Relaxed surfaces of NaHgInZn2Te5 (P212121)

Miller indices refer to the conventional cell with roughly a = 10.8 Å, b = 10.6 Å, c = 10.7 Å. A slab's termination, or an adsorbate's site, needn't be the most stable one. Unless it was free, the lattice is the bulk crystal's, which may come from another functional.

A (021) slab (12 Hg, 12 In, 12 Na, 60 Te and 24 Zn atoms), relaxed in r2SCAN+rVV10 with the first 56 atoms held:
120
Lattice="10.7938 0 0 0 23.8167 0 0 0 29.9195" pbc="T T F"
Hg 1.82 23.635 11.805
Zn 9.556 20.372 11.941
Te 9.473 7.569 12.229
Te 4.655 13.308 12.164
Te 4.817 17.68 12.234
Te 0.58 11.822 12.429
Zn 3.295 15.569 12.385
Hg 8.974 10.373 12.48
Te 5.977 4.762 12.737
Hg 3.577 6.211 12.686
Zn 8.692 1.015 12.781
Te 4.076 9.016 12.937
Te 10.214 22.722 12.932
Te 10.052 3.277 13.002
Zn 4.16 20.029 13.224
Hg 7.217 16.766 13.36
Te 3.191 1.571 13.55
Zn 2.102 10.431 14.023
Te 6.139 21.616 13.958
Te 8.828 18.947 14.092
Te 1.321 15.584 14.169
Na 6.637 7.632 14.35
Na 9.553 13.623 14.423
Zn 1.237 2.907 14.711
In 5.823 12.869 14.666
In 10.368 6.984 14.805
Te 1.966 5.483 14.868
Te 7.603 10.711 14.929
Te 2.206 20.151 14.99
In 4.971 0.062 15.114
Te 7.363 1.563 15.052
Zn 6.634 4.138 15.209
In 0.426 17.993 15.253
Na 4.157 17.24 15.496
Na 1.24 23.231 15.57
Te 3.431 11.915 15.827
Te 6.717 15.278 15.75
Zn 7.499 20.431 15.897
Te 0.742 9.246 15.961
Te 8.588 5.475 16.37
Hg 1.82 14.096 16.559
Zn 9.556 10.833 16.695
Te 4.655 3.769 16.918
Te 4.817 8.14 16.988
Te 9.473 21.847 16.983
Zn 3.295 6.03 17.139
Hg 8.974 0.834 17.234
Te 0.58 2.283 17.183
Hg 3.577 20.489 17.44
Zn 8.692 15.293 17.535
Te 5.977 19.04 17.491
Te 10.214 13.183 17.686
Te 4.076 23.293 17.691
Te 10.052 17.554 17.756
Zn 4.16 10.49 17.978
Hg 7.217 7.227 18.114
Te 4.869 22.973 7.25
Te 0.985 21.193 7.384
Hg 10.145 19.109 7.523
Te 4.921 3.461 7.643
Te 9.085 16.667 7.667
Zn 3.722 1.221 8.135
Te 2.955 10.681 8.784
Zn 4.349 5.542 9.022
Te 9.037 4.805 9.074
Hg 7.173 2.846 9.234
Te 6.134 7.354 9.194
Te 1.387 1.287 9.351
Na 9.889 22.795 9.453
Zn 1.768 20.303 9.59
In 5.896 22.327 9.699
Te 2.276 15.064 9.911
Na 6.947 17.432 9.881
Te 7.892 20.4 9.869
In 10.598 16.341 9.971
Te 7.52 10.989 10.076
Te 2.125 5.878 10.258
In 4.993 9.68 10.344
Zn 2.155 12.488 10.404
In 0.369 3.668 10.48
Na 4.112 2.911 10.933
Na 1.313 9.002 10.872
Zn 7.591 6.061 11.024
Zn 6.98 13.257 11.035
Te 6.682 0.876 11.069
Te 3.528 21.476 11.092
Te 0.739 18.675 11.304
Te 8.701 15.03 11.7
Te 3.304 15.832 18.22
Te 6.136 12.187 18.615
Te 8.925 9.386 18.828
Zn 2.194 0.985 18.896
Te 1.285 6.169 18.85
Zn 1.583 17.605 18.884
Na 9.509 4.135 18.986
Na 6.71 21.86 19.047
In 5.766 3.378 19.44
Zn 7.552 18.374 19.516
In 10.39 21.183 19.576
Te 7.522 1.167 19.662
Te 2.123 19.873 19.844
In 5.201 14.521 19.948
Na 1.55 13.43 20.038
Te 7.673 15.799 20.008
Te 2.495 10.462 20.05
In 0.499 8.536 20.221
Zn 7.165 10.56 20.329
Na 4.492 8.067 20.466
Te 6.784 5.758 20.568
Hg 1.776 4.199 20.685
Te 0.737 23.508 20.725
Te 3.64 2.241 20.846
Zn 9.746 1.504 20.897
Te 8.352 20.181 21.135
Zn 9.119 5.824 21.785
Te 10.318 3.585 22.277
Te 3.688 14.195 22.253
Hg 4.748 11.753 22.397
Te 6.382 9.669 22.536
Te 10.266 7.89 22.669

A (101) slab (8 Hg, 8 In, 8 Na, 40 Te and 16 Zn atoms), relaxed in r2SCAN+rVV10 with the first 36 atoms held:
80
Lattice="10.6233 0 0 0 15.1691 0 0 0 29.8723" pbc="T T F"
Zn 5.725 3.047 11.63
Zn 2.158 0.38 11.858
Hg 3.492 11.279 11.885
Te 6.531 5.504 11.953
Te 5.835 9.748 12.286
Te 7.328 1.092 12.461
Te 3.448 2.469 12.936
Na 6.681 13.125 12.93
Hg 1.82 4.757 12.961
Te 9.83 8.379 12.984
Zn 8.465 6.203 13.597
Zn 10.21 12.587 13.612
Te 0.793 14.908 14.026
Te 1.864 11.274 14.173
In 9.373 1.631 14.279
Te 3.295 6.797 14.316
Te 10.1 4.336 14.487
In 1.25 8.609 14.878
In 6.562 9.921 14.994
Te 4.789 14.193 15.385
In 4.061 1.73 15.593
Te 8.607 11.733 15.556
Te 7.176 7.255 15.699
Te 6.105 3.621 15.846
Zn 4.899 5.942 16.26
Zn 3.153 12.326 16.276
Te 8.759 0.892 16.936
Na 1.369 5.404 16.942
Te 4.518 10.15 16.888
Hg 7.131 13.773 16.912
Te 2.016 2.269 17.412
Te 0.523 8.782 17.586
Te 1.219 13.025 17.92
Zn 7.47 2.981 18.014
Hg 8.804 7.25 17.988
Zn 0.413 0.314 18.242
Te 8.826 4.218 7.928
Te 5.06 6.834 7.85
Te 7.419 14.916 7.887
Te 6.236 11.244 8.189
In 6.914 2.414 8.254
In 4.362 9.335 8.669
Te 8.992 8.574 9.023
Zn 3.658 5.14 9.134
Zn 5.585 13.581 9.091
Te 4.393 2.666 9.287
Hg 7.628 6.224 9.484
Na 1.312 13.177 9.64
Te 0.812 1.073 9.749
Te 1.976 10.014 9.813
Te 1.41 5.615 10.303
Zn 7.697 10.374 10.407
Hg 8.995 15.129 10.384
Zn 0.328 8.002 10.629
Na 9.688 3.448 10.911
Te 9.299 12.345 11.171
Te 4.17 13.905 11.174
Na 3.982 7.354 11.434
Na 9.293 11.176 18.438
Te 9.482 4.625 18.698
Te 3.987 6.185 18.701
Na 4.376 15.082 18.961
Zn 5.64 10.528 19.243
Hg 3.683 3.401 19.488
Zn 2.385 8.156 19.465
Te 6.721 12.915 19.569
Te 6.124 2.288 20.123
Te 7.288 8.515 20.059
Na 6.624 5.353 20.233
Hg 2.316 12.305 20.388
Te 9.705 0.695 20.585
Zn 8.969 13.389 20.738
Zn 0.274 4.948 20.782
Te 3.68 9.956 20.849
In 9.674 9.195 21.203
In 1.602 0.946 21.618
Te 0.924 7.286 21.683
Te 3.514 14.311 21.945
Te 2.107 3.613 21.986
Te 10.372 11.696 22.022

A (101) slab (12 Hg, 12 In, 12 Na, 60 Te and 24 Zn atoms), relaxed in r2SCAN+rVV10 with the first 36 atoms held:
120
Lattice="10.6233 0 0 0 15.1691 0 0 0 37.4562" pbc="T T F"
In 4.061 1.73 15.593
Te 8.607 11.733 15.556
Te 7.176 7.255 15.699
Te 6.105 3.621 15.846
Zn 4.899 5.942 16.26
Zn 3.153 12.326 16.276
Te 8.759 0.892 16.936
Na 1.369 5.404 16.942
Te 4.518 10.15 16.888
Hg 7.131 13.773 16.912
Te 2.016 2.269 17.412
Te 0.523 8.782 17.586
Te 1.219 13.025 17.92
Zn 7.47 2.981 18.014
Hg 8.804 7.25 17.988
Zn 0.413 0.314 18.242
Te 9.404 4.616 18.734
Te 4.092 6.233 18.722
Na 9.254 11.224 18.685
Na 3.943 14.795 18.771
Zn 5.725 10.535 19.214
Zn 2.158 7.868 19.442
Hg 3.492 3.599 19.469
Te 6.531 12.993 19.536
Te 5.835 2.067 19.87
Te 7.328 8.58 20.044
Na 6.681 5.445 20.514
Te 3.448 9.957 20.52
Hg 1.82 12.245 20.544
Te 9.83 0.699 20.568
Zn 10.21 4.907 21.196
Zn 8.465 13.692 21.181
Te 0.793 7.228 21.61
Te 1.864 3.594 21.757
In 9.373 9.119 21.863
Te 3.295 14.285 21.9
Te 5.029 6.884 7.799
Te 7.311 14.941 7.817
Te 8.779 4.221 7.897
Te 6.212 11.281 8.175
In 6.848 2.442 8.266
In 4.359 9.358 8.716
Te 9.036 8.589 8.96
Zn 5.536 13.598 9.123
Zn 3.672 5.218 9.164
Te 4.352 2.731 9.319
Hg 7.595 6.278 9.396
Te 0.761 1.172 9.636
Na 1.366 13.242 9.636
Te 2.027 10.062 9.932
Hg 8.985 15.112 10.195
Te 1.409 5.655 10.316
Zn 7.759 10.426 10.292
Zn 0.338 8.05 10.617
Na 9.615 3.5 10.892
Te 9.323 12.392 11.116
Te 4.095 14.03 11.165
Na 3.877 7.482 11.574
Zn 5.673 3.111 11.695
Zn 1.933 0.581 11.824
Te 6.456 5.585 11.874
Hg 3.636 11.403 11.981
Te 5.946 9.793 12.216
Te 7.359 1.145 12.308
Na 6.716 13.204 12.905
Te 3.419 2.486 12.973
Hg 1.766 4.746 12.957
Te 9.79 8.371 12.959
Zn 8.39 6.191 13.544
Zn 10.204 12.586 13.564
Te 0.764 14.921 14.025
Te 1.869 11.283 14.164
In 9.312 1.626 14.25
Te 10.044 4.337 14.436
Te 3.194 6.756 14.427
In 1.174 8.63 14.87
In 6.568 9.913 14.982
Te 4.793 14.195 15.38
Te 10.104 11.823 22.076
In 1.257 0.937 22.474
In 6.486 2.219 22.586
Te 8.505 4.093 23.03
Te 4.732 6.512 23.02
In 4.001 9.223 23.206
Te 7.181 14.735 23.293
Te 6.076 11.097 23.431
Zn 3.079 4.658 23.912
Zn 4.893 13.432 23.892
Te 4.478 2.479 24.497
Hg 7.078 6.103 24.5
Te 8.731 8.363 24.484
Na 1.404 12.815 24.552
Te 2.048 9.704 25.149
Te 0.634 1.056 25.24
Hg 8.948 14.615 25.476
Te 1.144 5.264 25.582
Zn 7.245 10.268 25.633
Zn 0.362 7.738 25.761
Na 9.189 3.367 25.883
Te 9.407 11.988 26.292
Te 4.012 13.626 26.34
Na 4.304 7.349 26.564
Zn 5.649 2.799 26.839
Te 6.721 5.194 27.14
Zn 2.448 0.424 27.164
Hg 3.673 10.906 27.262
Te 7.339 0.787 27.524
Te 6.073 9.677 27.82
Na 6.678 12.777 27.821
Hg 2.283 4.571 28.061
Te 9.664 8.118 28.137
Zn 8.984 5.631 28.292
Zn 0.224 12.421 28.333
Te 3.724 2.26 28.497
In 9.671 1.491 28.74
In 1.537 8.407 29.19
Te 0.9 14.737 29.281
Te 3.468 6.628 29.559
Te 2 11.078 29.639
Te 10.34 3.965 29.657

A (120) slab (12 Hg, 12 In, 12 Na, 60 Te and 24 Zn atoms), relaxed in r2SCAN+rVV10 with the first 46 atoms held:
120
Lattice="10.6581 0 0 0 24.0599 0 0 0 29.0484" pbc="T T F"
Zn 4.889 11.9 11.943
Te 0.653 5.309 11.989
Te 5.818 23.942 12.107
Te 0.489 14.949 12.176
Zn 10.218 2.931 12.34
Te 5.982 9.521 12.293
Na 1.379 11.554 12.652
Na 9.279 17.532 12.726
Zn 4.057 7.768 12.775
Te 6.447 19.656 12.828
Te 10.005 22.882 12.948
Te 1.795 1.708 13.175
Te 4.84 5.289 13.342
Hg 8.749 13.85 13.28
Zn 5.769 17.181 13.433
Te 8.863 7.25 14.137
Te 2.101 8.778 14.171
Hg 1.909 19.43 14.162
Te 4.211 12.931 14.272
In 8.496 20.932 14.266
Zn 6.601 0.945 14.417
Te 8.557 2.667 14.366
In 2.162 14.848 14.406
In 7.492 9.667 14.643
Zn 1.272 23.57 14.631
Te 3.228 21.848 14.683
In 3.167 3.583 14.782
Te 9.54 11.585 14.776
Hg 7.238 5.085 14.886
Te 7.43 15.737 14.878
Te 3.534 17.266 14.911
Zn 0.44 7.334 15.616
Te 10.169 19.227 15.706
Hg 3.42 10.666 15.769
Te 7.125 22.807 15.873
Te 4.676 1.633 16.1
Te 1.118 4.859 16.22
Na 3.95 6.983 16.323
Zn 9.386 16.747 16.273
Na 6.709 12.961 16.396
Zn 4.889 21.584 16.708
Te 0.653 14.994 16.755
Te 0.489 0.574 16.942
Te 5.818 9.566 16.873
Zn 10.218 12.616 17.106
Te 5.982 19.206 17.059
Te 0.576 5.422 7.335
Te 5.825 0.013 7.572
Te 6.896 9.847 7.764
Na 1.39 1.868 8.108
Te 10.352 13.104 8.089
Na 9.287 7.818 8.153
Te 2.058 16.079 8.183
Zn 4.301 22.297 8.55
Te 4.837 19.743 8.553
Zn 10.204 15.652 8.68
Hg 9.181 4.491 8.875
Te 4.051 3.169 9.103
Te 9.049 21.653 9.085
In 8.55 11.398 9.319
Te 8.408 17.181 9.541
Te 2.093 23.179 9.536
In 2.179 5.119 9.644
Zn 6.157 8.316 9.659
Te 3.389 12.127 9.829
Zn 1.583 14 9.838
In 7.457 23.893 9.77
In 3.111 18.001 9.933
Te 9.437 1.929 9.993
Hg 1.962 9.809 10.037
Te 3.6 7.599 10.078
Hg 7.185 19.974 10.144
Te 7.305 6.02 10.281
Zn 6.716 15.535 10.302
Zn 0.354 21.687 10.84
Te 10.039 9.55 10.932
Hg 3.509 1.191 10.989
Te 7.131 13.09 11.1
Te 4.493 16.027 11.44
Na 6.443 3.131 11.454
Te 1.095 19.22 11.46
Zn 9.349 6.99 11.555
Na 3.835 21.354 11.669
Na 9.164 3.161 17.38
Zn 4.02 17.525 17.493
Te 6.424 5.296 17.588
Te 9.822 8.489 17.609
Na 1.114 21.384 17.594
Te 1.802 11.425 17.948
Te 4.71 14.965 18.116
Hg 8.838 23.324 18.059
Zn 5.683 2.828 18.209
Zn 1.387 8.98 18.746
Te 1.976 18.495 18.768
Hg 1.856 4.541 18.904
Hg 7.291 14.706 19.011
Te 8.93 16.916 18.97
In 8.44 6.514 19.115
Te 4.108 22.586 19.056
Zn 6.912 10.515 19.21
Te 8.718 12.389 19.219
In 2.128 0.623 19.279
Zn 0.828 16.2 19.389
In 7.509 19.396 19.405
Te 7.422 1.336 19.512
Te 3.079 7.334 19.508
In 3.221 13.117 19.73
Te 9.381 21.347 19.946
Te 3.72 2.862 19.964
Hg 3.851 20.024 20.174
Zn 4.875 8.863 20.368
Zn 9.63 2.218 20.499
Te 10.166 4.772 20.496
Te 7.387 8.436 20.865
Na 3.958 16.698 20.895
Na 6.719 22.647 20.941
Te 5.023 11.412 20.959
Te 1.567 14.668 21.285
Te 0.496 0.442 21.477
Te 5.905 19.093 21.713

A (210) slab (12 Hg, 12 In, 12 Na, 60 Te and 24 Zn atoms), relaxed in r2SCAN+rVV10:
120
Lattice="10.6581 0 0 0 23.8312 0 0 0 29.8853" pbc="T T F"
Te 0.691 21.528 7.302
Te 4.807 23.044 7.276
Te 8.938 16.837 7.548
Hg 9.803 19.322 7.463
Te 4.886 3.802 7.599
In 3.594 1.424 8.152
Te 2.957 10.999 8.712
Te 9.063 4.886 8.985
Zn 4.187 5.836 9.047
Te 5.883 7.75 9.052
Hg 7.122 3.039 9.281
Na 9.395 23.126 9.419
Te 1.187 1.622 9.527
In 1.678 20.556 9.613
Zn 5.745 22.499 9.635
Te 2.007 15.346 9.66
Zn 10.298 16.534 9.737
Te 7.535 20.643 9.68
Te 7.191 11.366 9.828
Na 6.9 17.587 9.786
Zn 4.869 10.049 10.125
Te 1.977 6.042 10.294
Zn 2.256 12.79 10.361
Zn 0.337 3.972 10.539
Na 1.232 9.275 10.511
Te 6.365 0.995 10.905
In 7.573 6.443 10.867
Zn 6.713 13.574 10.988
Te 3.586 21.79 11.149
Na 3.702 3.296 11.208
Te 0.459 18.718 11.194
Te 8.534 15.304 11.492
Zn 9.08 20.458 11.731
Hg 1.849 0.082 11.892
Te 9.416 8.049 12.222
Hg 8.471 10.819 12.191
In 3.003 15.965 12.18
Te 0.474 12.172 12.292
Te 4.495 13.53 12.32
Te 4.859 18.064 12.262
Hg 3.501 6.737 12.607
Te 5.853 5.043 12.66
Te 4.272 9.4 12.708
In 8.438 1.201 12.822
Te 10.077 22.771 12.807
Te 9.935 3.568 12.911
Hg 7.223 16.844 13.42
Zn 4.08 20.324 13.388
Te 3.139 1.691 13.785
In 2.093 10.684 13.946
Te 8.706 19.161 14.008
Te 5.941 22.112 13.974
Te 1.036 16.043 14.206
Na 9.292 13.888 14.287
Na 6.65 8.094 14.376
Zn 10.193 7.331 14.632
Zn 1.201 3.186 14.712
Te 1.762 5.825 14.663
Zn 5.643 13.082 14.721
Te 7.435 11.163 14.797
Te 2.106 20.308 15.089
Te 7.091 1.815 15.223
Zn 6.53 4.454 15.173
Zn 0.314 18.389 15.164
Zn 4.864 0.308 15.254
Na 1.321 23.377 15.51
Na 3.963 17.583 15.598
Te 6.365 15.428 15.679
Te 0.612 9.359 15.911
Te 3.377 12.31 15.877
In 7.422 20.786 15.939
Te 8.468 5.949 16.1
Zn 9.409 11.147 16.497
Hg 1.894 14.626 16.465
Te 4.606 4.072 16.975
In 3.109 6.439 17.063
Te 4.748 8.7 17.078
Te 0.524 2.597 17.225
Te 9.601 22.071 17.177
Hg 8.83 0.903 17.278
Te 10.188 13.407 17.623
Te 9.824 17.941 17.565
Te 5.803 19.299 17.594
In 8.333 15.506 17.705
Hg 3.142 20.652 17.694
Te 4.087 23.422 17.663
Hg 7.178 7.557 17.993
Zn 3.751 11.013 18.155
Te 3.205 16.167 18.393
Na 9.031 4.344 18.677
Te 8.915 9.681 18.736
Te 5.788 12.753 18.692
Zn 1.384 17.897 18.897
In 2.244 1.197 19.019
Te 1.036 6.645 18.981
Zn 5.666 3.668 19.347
Na 6.561 22.196 19.374
Zn 7.585 18.681 19.524
Te 7.306 1.597 19.591
Zn 10.198 21.422 19.761
Na 1.571 13.883 20.099
Zn 4.969 14.937 20.148
Te 1.862 20.104 20.058
Te 2.206 10.828 20.205
Te 7.336 16.125 20.226
Zn 0.415 8.972 20.251
In 7.007 10.915 20.272
Te 6.517 6.017 20.358
Na 4.066 8.345 20.467
Hg 1.793 4.601 20.604
Zn 9.516 1.804 20.838
Te 0.554 23.721 20.833
Te 3.734 2.754 20.9
Te 8.286 20.472 21.173
In 8.923 6.216 21.733
Te 10.215 3.838 22.286
Te 3.609 14.634 22.338
Hg 4.474 12.149 22.422
Te 10.136 8.426 22.609
Te 6.02 9.942 22.583

A (210) slab (20 Hg, 20 In, 20 Na, 100 Te and 40 Zn atoms), relaxed in r2SCAN+rVV10:
200
Lattice="10.6581 0 0 0 23.8312 0 0 0 39.5085" pbc="T T F"
Te 4.857 23.054 7.231
Te 0.687 21.502 7.297
Hg 9.81 19.29 7.475
Te 4.91 3.823 7.59
Te 8.961 16.801 7.564
In 3.636 1.427 8.121
Te 3.001 10.985 8.729
Te 9.09 4.932 8.957
Zn 4.228 5.864 9.047
Te 5.933 7.765 9.068
Hg 7.169 3.065 9.24
Te 1.194 1.632 9.439
Na 9.393 23.113 9.395
In 1.673 20.537 9.611
Zn 5.784 22.488 9.587
Te 2.02 15.325 9.665
Te 7.555 20.614 9.717
Zn 10.314 16.516 9.763
Na 6.917 17.558 9.779
Te 7.247 11.35 9.865
Zn 4.908 10.049 10.159
Te 2.026 6.048 10.307
Zn 2.291 12.77 10.377
Zn 0.375 3.981 10.474
Na 1.289 9.269 10.561
Te 6.409 1 10.843
In 7.615 6.455 10.89
Zn 6.779 13.564 11.013
Te 3.608 21.802 11.087
Na 3.773 3.331 11.159
Te 0.474 18.708 11.216
Te 8.577 15.31 11.544
Hg 1.844 0.087 11.787
Zn 9.092 20.443 11.781
Hg 8.528 10.786 12.228
In 3.038 15.939 12.175
Te 4.854 18.076 12.212
Te 9.466 8.023 12.284
Te 0.534 12.145 12.324
Te 4.542 13.52 12.311
Hg 3.537 6.737 12.646
Te 5.895 5.061 12.687
Te 4.312 9.397 12.739
In 8.475 1.224 12.767
Te 9.952 3.595 12.835
Te 10.095 22.782 12.779
Zn 4.064 20.336 13.319
Hg 7.185 16.873 13.397
Te 3.136 1.692 13.683
In 2.132 10.661 14.01
Te 5.96 22.066 13.952
Te 8.763 19.121 14.07
Na 9.366 13.837 14.292
Te 1.126 16.015 14.252
Na 6.728 8.068 14.408
Zn 1.219 3.209 14.612
Te 1.796 5.828 14.692
Zn 10.201 7.306 14.723
Zn 5.679 13.086 14.713
Te 7.47 11.171 14.821
Te 2.053 20.36 14.969
Zn 4.867 0.318 15.126
Te 7.074 1.834 15.131
Zn 6.576 4.484 15.211
Zn 0.392 18.332 15.253
Na 1.269 23.451 15.432
Na 3.871 17.581 15.612
Te 6.337 15.462 15.667
Te 3.463 12.282 15.921
In 7.434 20.757 15.938
Te 0.629 9.356 15.974
Te 8.545 5.874 16.208
Hg 1.907 14.526 16.522
Zn 9.385 11.089 16.599
Te 4.656 4.024 17.004
Te 4.82 8.571 17.027
Te 0.449 2.671 17.094
In 3.114 6.361 17.138
Te 9.481 22.238 17.154
Hg 8.709 1.129 17.306
Hg 3.35 20.903 17.396
In 8.438 15.638 17.527
Te 10.143 13.432 17.626
Te 9.946 17.996 17.633
Te 5.734 19.339 17.619
Te 4.182 23.594 17.595
Hg 7.232 7.479 18.099
Zn 4.03 10.863 18.11
Te 3.172 16.137 18.439
Te 5.946 12.574 18.749
In 2.135 1.253 18.809
Te 8.841 9.665 18.836
Na 9.232 4.426 19.056
Te 1.108 6.494 19.104
Na 6.671 22.373 19.313
Zn 5.725 3.699 19.404
Zn 1.201 17.54 19.408
Te 1.738 20.171 19.569
Zn 10.177 21.665 19.635
Te 7.385 1.678 19.703
Te 2.056 10.851 19.805
Zn 4.848 14.695 19.873
Te 7.067 16.189 19.939
Zn 0.396 8.829 20.105
Zn 6.53 18.82 20.101
Na 1.342 13.987 20.196
Te 6.437 6.034 20.405
Na 3.903 8.103 20.453
Te 3.512 2.863 20.673
In 7.464 11.276 20.7
Te 0.617 23.786 20.76
Te 8.501 20.223 21.07
Zn 9.359 1.666 21.399
Hg 1.903 5.049 21.409
Te 9.511 12.765 21.914
Te 0.405 17.021 21.89
Te 4.617 18.363 21.875
Te 4.814 22.928 21.883
In 3.109 20.722 21.982
Hg 8.679 15.457 22.112
Hg 3.38 11.4 22.203
In 8.443 6.167 22.37
Te 5.778 9.857 22.414
Te 4.152 14.122 22.354
Te 10.149 3.958 22.481
Te 9.985 8.504 22.504
Zn 4.056 1.44 22.909
Hg 7.236 21.834 22.986
Te 3.216 6.654 23.3
Te 5.958 3.172 23.534
Te 8.793 0.246 23.588
In 2.105 15.603 23.571
Te 1.008 20.898 23.842
Na 9.2 18.779 23.897
Na 6.598 12.909 24.077
Zn 1.247 8.045 24.298
Zn 5.721 18.028 24.255
Te 1.744 10.695 24.378
Zn 10.196 12.211 24.382
Te 7.382 15.999 24.54
Te 2.141 1.357 24.687
Zn 4.872 5.223 24.785
Te 7.125 6.7 24.816
Zn 0.35 23.274 24.796
Zn 6.548 9.32 24.897
Na 1.399 4.46 25.101
Na 4.037 22.522 25.217
Te 6.455 20.345 25.257
Te 3.434 17.239 25.438
In 7.461 1.867 25.498
Te 0.631 14.294 25.556
Te 8.465 10.836 25.826
Hg 1.856 19.486 26.111
Zn 9.393 16.024 26.189
Te 4.623 8.934 26.674
In 3.146 11.305 26.741
Te 4.766 13.577 26.73
Te 9.641 3.132 26.769
Te 0.566 7.467 26.821
Hg 8.866 5.792 26.862
Te 5.863 0.383 27.185
Te 4.137 4.505 27.224
Te 9.871 22.84 27.197
Hg 3.199 1.742 27.281
Te 10.183 18.284 27.296
In 8.367 20.421 27.334
Hg 7.173 12.441 27.722
Zn 3.762 15.917 27.728
Te 3.248 21.05 27.965
Na 9.102 9.197 28.35
Te 5.803 17.652 28.293
Te 8.937 14.558 28.422
Zn 1.45 22.796 28.496
In 2.286 6.073 28.618
Te 1.08 11.529 28.666
Na 6.618 3.259 28.947
Zn 5.704 8.547 29.035
Zn 7.62 23.589 29.132
Te 7.355 6.481 29.201
Zn 10.237 2.479 29.35
Te 1.918 1.178 29.643
Na 1.588 18.802 29.729
Zn 4.985 19.844 29.746
Te 2.226 15.746 29.791
Te 7.349 21.034 29.844
Zn 0.455 13.871 29.921
In 7.002 15.823 29.897
Te 6.523 10.896 30.07
Na 4.064 13.247 30.113
Hg 1.84 9.463 30.268
Te 0.604 4.763 30.441
Zn 9.557 6.664 30.462
Te 3.761 7.597 30.551
Te 8.33 1.543 30.78
In 8.965 11.101 31.388
Te 10.239 8.706 31.918
Te 3.632 19.559 31.945
Hg 4.481 17.07 32.033
Te 6.016 14.858 32.212
Te 10.186 13.306 32.277

A (011) slab (8 Hg, 8 In, 8 Na, 40 Te and 16 Zn atoms), relaxed in r2SCAN+rVV10 with the first 36 atoms held:
80
Lattice="10.7938 0 0 0 15.0483 0 0 0 29.7841" pbc="T T F"
In 5.823 3.076 11.661
Zn 2.102 0.56 11.82
Te 6.717 5.705 11.928
Hg 3.577 11.182 11.885
Te 5.977 9.823 12.391
Te 7.603 1.112 12.592
Na 6.637 13.055 13.015
Te 3.431 2.538 13.064
Hg 1.82 4.838 13.07
Te 10.052 8.498 13.112
Zn 8.692 6.282 13.617
In 10.368 12.585 13.652
Te 0.742 0.048 14.034
Zn 9.556 1.786 14.229
Te 3.191 7.052 14.171
Te 1.966 11.18 14.185
Te 10.214 4.328 14.426
Zn 1.237 8.687 14.85
Zn 6.634 10.012 14.934
Te 4.817 14.372 15.358
Zn 4.16 1.866 15.555
Te 7.363 7.519 15.599
Te 8.588 11.647 15.613
Te 6.139 3.603 15.75
In 4.971 6.115 16.132
Zn 3.295 12.417 16.167
Te 8.828 1.113 16.72
Te 4.655 10.202 16.672
Hg 7.217 13.861 16.714
Na 1.24 5.644 16.769
Te 2.206 2.539 17.192
Te 0.58 8.876 17.393
Hg 8.974 7.517 17.899
Te 1.321 12.995 17.856
Zn 7.499 3.091 17.964
In 0.426 0.575 18.123
Te 7.582 0.062 7.848
Te 5.074 6.989 7.934
Te 8.905 4.113 8.058
Te 6.232 11.054 8.165
Zn 6.983 2.569 8.274
Zn 4.402 9.327 8.676
Te 9.038 8.667 8.943
In 5.685 13.584 9.044
Te 4.56 2.702 9.143
Zn 3.771 5.166 9.099
Hg 7.639 6.241 9.2
Na 1.193 13.137 9.623
Te 0.847 1.159 9.66
Te 2.171 10.11 9.667
Hg 9.114 0.312 10.327
Te 1.486 5.522 10.294
Zn 7.696 10.357 10.434
In 0.383 8.09 10.593
Na 9.819 3.535 11.002
Te 9.285 12.422 11.075
Na 4.217 7.464 11.282
Te 4.159 13.915 11.282
Te 9.556 4.784 18.502
Na 9.613 11.235 18.503
Te 3.888 6.277 18.709
Na 4.422 0.116 18.782
In 5.78 10.61 19.191
Zn 2.299 8.343 19.35
Hg 3.717 3.34 19.457
Te 6.883 13.177 19.49
Te 6.244 2.492 20.125
Te 7.568 8.589 20.117
Na 6.59 5.563 20.161
Te 9.957 0.949 20.641
Hg 2.242 12.458 20.584
In 0.288 5.116 20.74
Zn 9.168 13.533 20.686
Te 3.641 10.033 20.841
Zn 9.799 9.372 21.108
Zn 1.586 1.082 21.51
Te 0.835 7.645 21.619
Te 3.508 14.587 21.726
Te 2.185 3.589 21.936
Te 10.471 11.71 21.85

A (110) slab (8 Hg, 8 In, 8 Na, 40 Te and 16 Zn atoms), relaxed in r2SCAN+rVV10 with the first 34 atoms held:
80
Lattice="10.6581 0 0 0 15.1447 0 0 0 29.7147" pbc="T T F"
In 2.162 0.814 11.775
Te 6.447 5.874 11.79
Hg 3.42 11.56 11.752
Te 7.43 1.509 12.502
Te 5.818 10.169 12.454
Te 10.005 8.899 12.919
Te 3.534 2.95 13.015
Hg 1.909 5.24 12.985
Na 6.709 13.541 13.07
In 8.496 6.633 13.557
Zn 10.218 12.99 13.635
Te 1.795 11.566 14.043
Te 0.653 0.213 14.05
Zn 9.386 2.029 14.145
Te 3.228 7.371 14.24
Te 10.169 4.561 14.387
Zn 1.272 9.022 14.733
Zn 6.601 10.451 14.981
Te 4.84 14.913 15.328
Te 8.557 12.102 15.475
Zn 4.057 2.3 15.57
Te 5.982 4.116 15.665
Te 7.125 7.907 15.672
Zn 4.889 6.483 16.08
In 3.167 12.841 16.158
Na 1.379 5.932 16.644
Te 8.863 1.379 16.7
Hg 7.238 14.233 16.73
Te 4.676 10.575 16.795
Te 2.101 2.819 17.213
Te 0.489 9.304 17.261
In 7.492 3.514 17.94
Te 1.118 13.599 17.925
Hg 8.749 7.914 17.963
Te 7.4 0.186 7.789
Te 5.114 7.384 7.783
Te 8.781 4.348 7.874
Te 6.08 11.498 8.09
Zn 6.962 2.694 8.222
Zn 4.323 9.693 8.595
Te 9.059 8.824 8.896
Zn 5.641 13.907 8.936
In 3.757 5.442 9.087
Te 4.597 2.849 9.244
Hg 7.695 6.419 9.266
Na 1.285 13.383 9.403
Te 0.725 1.349 9.499
Te 2.077 10.301 9.643
Hg 8.804 0.464 10.249
Te 1.318 5.952 10.283
In 7.657 10.729 10.371
Zn 0.387 8.44 10.544
Na 9.619 3.678 10.838
Te 9.36 12.828 11.139
Te 4.266 14.17 11.098
Na 3.928 7.98 11.345
Zn 5.781 3.338 11.646
Zn 0.452 0.99 18.068
Na 9.257 11.494 18.369
Te 9.595 5.303 18.616
Te 4.031 6.645 18.576
Na 4.29 0.651 18.877
Zn 5.716 11.033 19.171
In 2.328 8.745 19.344
Te 6.647 13.521 19.431
Hg 3.475 3.865 19.465
Te 7.406 9.172 20.071
Te 6.055 2.979 20.215
Na 6.614 6.09 20.311
Hg 2.366 13.054 20.449
Te 9.926 1.48 20.471
In 9.086 14.032 20.627
Zn 0.311 5.567 20.779
Te 3.73 10.649 20.818
Zn 9.652 9.781 21.119
Zn 1.633 1.634 21.493
Te 0.751 7.975 21.624
Te 3.452 15.126 21.84
Te 2.071 4.143 21.925
Te 10.443 12.089 21.932
